Relaxed surfaces of Mo2C (Pbcn)

Miller indices refer to the conventional cell with roughly a = 4.7 Å, b = 6.1 Å, c = 5.2 Å. A slab's termination, or an adsorbate's site, needn't be the most stable one. Unless it was free, the lattice is the bulk crystal's, which may come from another functional.

A (111) slab (16 C and 32 Mo atoms), relaxed in r2SCAN+rVV10:
48
Lattice="7.019 0 0 3.1645 6.9784 0 0 0 26.4128" pbc="T T F"
Mo 3.587 4.337 7.529
C 7.605 1.861 8.109
Mo 7.782 3.97 8.092
C 9.162 5.594 8.086
Mo 5.57 2.024 8.305
Mo 2.617 1.795 8.627
C 5.732 6.729 8.886
Mo 3.646 6.895 8.913
C 4.085 3.273 9.077
Mo 7.774 6.651 9.279
Mo 5.605 4.722 9.462
Mo 2.603 4.414 10.062
Mo 7.516 2.578 10.306
Mo 4.616 2.265 10.836
Mo 2.399 0.351 11.057
C 4.483 0.202 11.295
C 6.047 3.741 11.285
Mo 6.568 0.066 11.513
Mo 7.473 5.166 11.899
C 0.97 1.528 12.085
C 2.538 5.03 12.086
Mo 4.63 4.905 12.308
Mo 2.42 2.968 12.574
Mo 6.537 2.683 13.073
Mo 4.337 0.8 13.339
Mo 1.435 0.515 13.838
Mo 9.408 5.556 14.105
C 2.885 1.955 14.328
C 4.481 5.431 14.327
Mo 6.565 5.295 14.514
Mo 4.305 3.417 14.9
C 6.39 3.28 15.118
C 7.991 6.72 15.128
Mo 1.455 3.132 15.355
Mo 6.258 1.217 15.576
Mo 3.358 0.904 16.107
Mo 4.416 6.047 16.351
Mo 8.433 5.739 16.951
Mo 6.264 3.81 17.133
C 6.788 0.21 17.336
Mo 3.373 3.566 17.5
C 8.306 3.732 17.526
Mo 1.237 1.688 17.785
Mo 5.304 1.458 18.108
C 3.269 1.622 18.304
C 4.876 4.867 18.327
Mo 6.255 6.491 18.321
Mo 3.432 6.124 18.884

A (102) slab (20 C and 40 Mo atoms), relaxed in r2SCAN+rVV10 with the first 24 atoms held:
60
Lattice="6.0415 0 0 0 10.7658 0 0 0 25.044" pbc="T T F"
Mo 0.738 0.811 10.488
Mo 3.759 0.851 10.51
Mo 2.283 6.234 10.51
Mo 5.303 6.194 10.488
C 3.759 4.755 10.706
C 2.283 10.138 10.706
Mo 2.283 3.275 10.901
Mo 5.303 3.315 10.923
Mo 0.738 8.698 10.923
Mo 3.759 8.658 10.901
C 5.304 1.435 11.844
C 0.738 6.818 11.844
Mo 0.738 4.938 12.765
Mo 3.759 4.978 12.787
Mo 5.303 10.321 12.765
Mo 2.283 10.361 12.787
C 2.283 3.498 12.983
C 3.759 8.881 12.983
Mo 3.759 2.018 13.178
Mo 0.738 2.059 13.2
Mo 2.283 7.401 13.178
Mo 5.303 7.441 13.2
C 0.738 0.178 14.121
C 5.304 5.561 14.121
C 5.249 3.972 7.507
C 0.792 9.355 7.507
C 3.826 0.547 8.214
C 2.216 5.93 8.214
Mo 5.201 2.164 8.359
Mo 0.84 7.547 8.359
Mo 2.419 2.095 8.522
Mo 3.622 7.478 8.522
Mo 3.637 4.481 8.64
Mo 2.405 9.864 8.64
Mo 0.655 4.596 8.672
Mo 5.387 9.979 8.672
C 0.739 2.7 9.552
C 5.303 8.083 9.552
Mo 5.304 3.689 15.022
Mo 0.737 9.072 15.022
Mo 2.219 3.666 15.092
Mo 3.822 9.049 15.092
C 3.758 2.236 15.278
C 2.284 7.619 15.278
Mo 2.265 0.749 15.525
Mo 5.33 0.822 15.508
Mo 3.776 6.132 15.525
Mo 0.711 6.205 15.508
C 0.714 4.285 16.466
C 5.327 9.668 16.466
Mo 0.728 2.303 17.179
Mo 5.313 7.686 17.179
Mo 3.686 2.544 17.29
Mo 2.356 7.927 17.29
Mo 2.393 4.884 17.505
Mo 3.648 10.267 17.505
Mo 5.112 4.825 17.55
Mo 0.929 10.208 17.55
C 2.282 1.085 17.837
C 3.76 6.468 17.837

A (121) slab (20 C and 40 Mo atoms), relaxed in r2SCAN+rVV10:
60
Lattice="7.019 0 0 -0.6899 9.2353 0 0 0 25.9775" pbc="T T F"
C 3.388 8.82 7.499
C 3.767 5.104 8.23
Mo 5.493 0.717 8.331
C 5.748 2.79 8.268
Mo 1.726 5.131 8.448
Mo -0.076 7.747 8.375
Mo 3.63 2.988 8.516
Mo 2.591 0.322 8.601
Mo 3.841 7.231 8.621
Mo 0.785 2.682 8.677
Mo 5.77 4.833 8.671
C 0.242 6.106 9.5
C 5.386 8.365 9.503
Mo 5.559 2.687 10.519
Mo 3.66 4.995 10.495
Mo 1.751 7.296 10.481
Mo 0.443 0.362 10.586
C 2.54 0.174 10.685
C 0.634 2.472 10.677
Mo 2.724 2.269 10.902
Mo 0.741 4.579 10.915
Mo 5.827 6.826 10.86
Mo 3.92 9.187 10.858
C 2.193 5.758 11.841
C 4.144 3.482 11.861
Mo 0.465 2.362 12.79
Mo 5.578 4.683 12.812
Mo 3.643 6.966 12.821
Mo 1.704 9.224 12.794
C 5.713 6.784 12.987
C 3.781 9.045 12.99
Mo 4.606 1.911 13.165
Mo 2.7 4.232 13.188
Mo 0.771 6.606 13.184
Mo 5.851 8.863 13.156
C 0.971 0.836 14.136
C 6.039 3.112 14.117
Mo 2.423 2.015 15.062
Mo 0.44 4.325 15.076
Mo 5.574 6.642 15.12
Mo 3.667 9.003 15.117
C 2.53 4.121 15.3
C 0.625 6.42 15.292
Mo 2.721 6.231 15.391
Mo 6.524 1.598 15.483
Mo 4.624 3.907 15.459
Mo 0.724 8.533 15.497
C 2.922 0.488 16.478
C 4.107 7.464 16.475
Mo 4.414 1.761 17.306
Mo 2.38 3.912 17.3
Mo 0.574 6.272 17.376
Mo 5.653 8.598 17.356
Mo 1.439 1.463 17.53
Mo 6.554 3.606 17.461
Mo 4.69 5.876 17.647
Mo 2.55 8.082 17.602
C 6.416 1.49 17.747
C 4.436 3.803 17.71
C 6.106 7.009 18.479
